Crystal record: RaGaO6I (P312)

This crystal was derived from RaAlO6I (P312; itself a constructed crystal) by replacing Al by Ga.

Structure relaxed by r2SCAN in our DFT code. Also run on that structure: the hybrid HSE06 (our DFT code). Relaxed separately: PBEsol (our DFT code) and the machine-learned potential PET-MAD-S 1.6.

Computing times, on virtual CPUs of a shared AMD EPYC server
Method | k-points | One run
r2SCAN (our DFT code) | 6×6×4 | 40 s on 1 CPU
PBEsol (our DFT code) | 6×6×4 | 25 s on 1 CPU
r2SCAN+D4 (our DFT code) | 6×6×4 | 22 s on 1 CPU
MGGAC (VASP) | 6×6×4 | not given
HSE06 (our DFT code) | 3×3×2 | 53 s on 1 CPU
HSEsol (our DFT code) | 3×3×2 | 53 s on 1 CPU
HSE06+BSE (VASP) | 7×7×5 | not given
PET-MAD-S 1.6 | n/a | under 1 s on 1 CPU
One run is the wall time to compute the 9-atom cell from scratch, at fixed geometry with those k-points, plus any analysis of its bands, orbitals and charges, which differs between methods. The time of a method with +BSE in its name includes its semilocal bands and screening, but not the run whose gap it borrows.

Spin-orbit coupling is left out of the properties listed below, though the crystal holds I and Ra. The formation energy's elemental references include the I2 molecule.

data_RaGaO6I
_symmetry_space_group_name_H-M 'P312'
_symmetry_Int_Tables_number 149
_cell_length_a 5.179
_cell_length_b 5.179
_cell_length_c 5.996
_cell_angle_alpha 90
_cell_angle_beta 90
_cell_angle_gamma 120
loop_
_atom_site_label
_atom_site_fract_x
_atom_site_fract_y
_atom_site_fract_z
O1 0.6209 0.0145 0.3185
Ga1 0.3333 0.6667 0.5
I1 0.6667 0.3333 0.5
Ra1 0 0 0

Ra has 6 O at 2.77 Å; Ga has 6 O at 1.99 Å; I has 6 O at 1.89 Å.

At 0 K, r2SCAN finds no imaginary vibration at the zone centre.

Property | Method and value
Band gap (eV) | r2SCAN gives 3.10, HSE06 gives 4.23, PBEsol gives 2.34
Formation energy (eV/atom) | r2SCAN gives −1.595, PBEsol gives −1.537
Volume per atom (Å³) | r2SCAN gives 15.47, PBEsol gives 15.38, PET-MAD-S 1.6 gives 15.39
Mean static permittivity | r2SCAN gives 9.5, PBEsol gives 10.3
Bulk modulus (GPa) | PBEsol gives 92, PET-MAD-S 1.6 gives 91
Harmonic-mean electron mass (m_e) | r2SCAN gives 0.499, PBEsol gives 0.490
Harmonic-mean hole mass (m_e) | r2SCAN gives 2.18, PBEsol gives 2.01

In r2SCAN the gap is indirect; the valence edge is mainly O p. Excitons were added by the Bethe-Salpeter equation (HSE06+BSE, in VASP), on r2SCAN bands moved rigidly to the gap of HSE06. In tests, such excitons' binding energies lay 10 to 90% above those of published calculations. The ions are held still. In a polar crystal their screening weakens the real binding, at times severalfold if it is well under 1 eV. The equation's k-mesh and limited bands can put its refractive index 5% off, or 10% near the absorption edge. HSE06's gap is often 1 to 3 eV too narrow in a wide-gap crystal, and about 1 eV in a thin film, which puts the excitons too low by as much, and an index up to 15% too high. In HSE06+BSE, the lowest direct exciton's binding energy is 1.34 eV and the mean refractive index at 589 nm is 1.87. The binding energy counts from the smallest direct gap, and that exciton is dark or weak.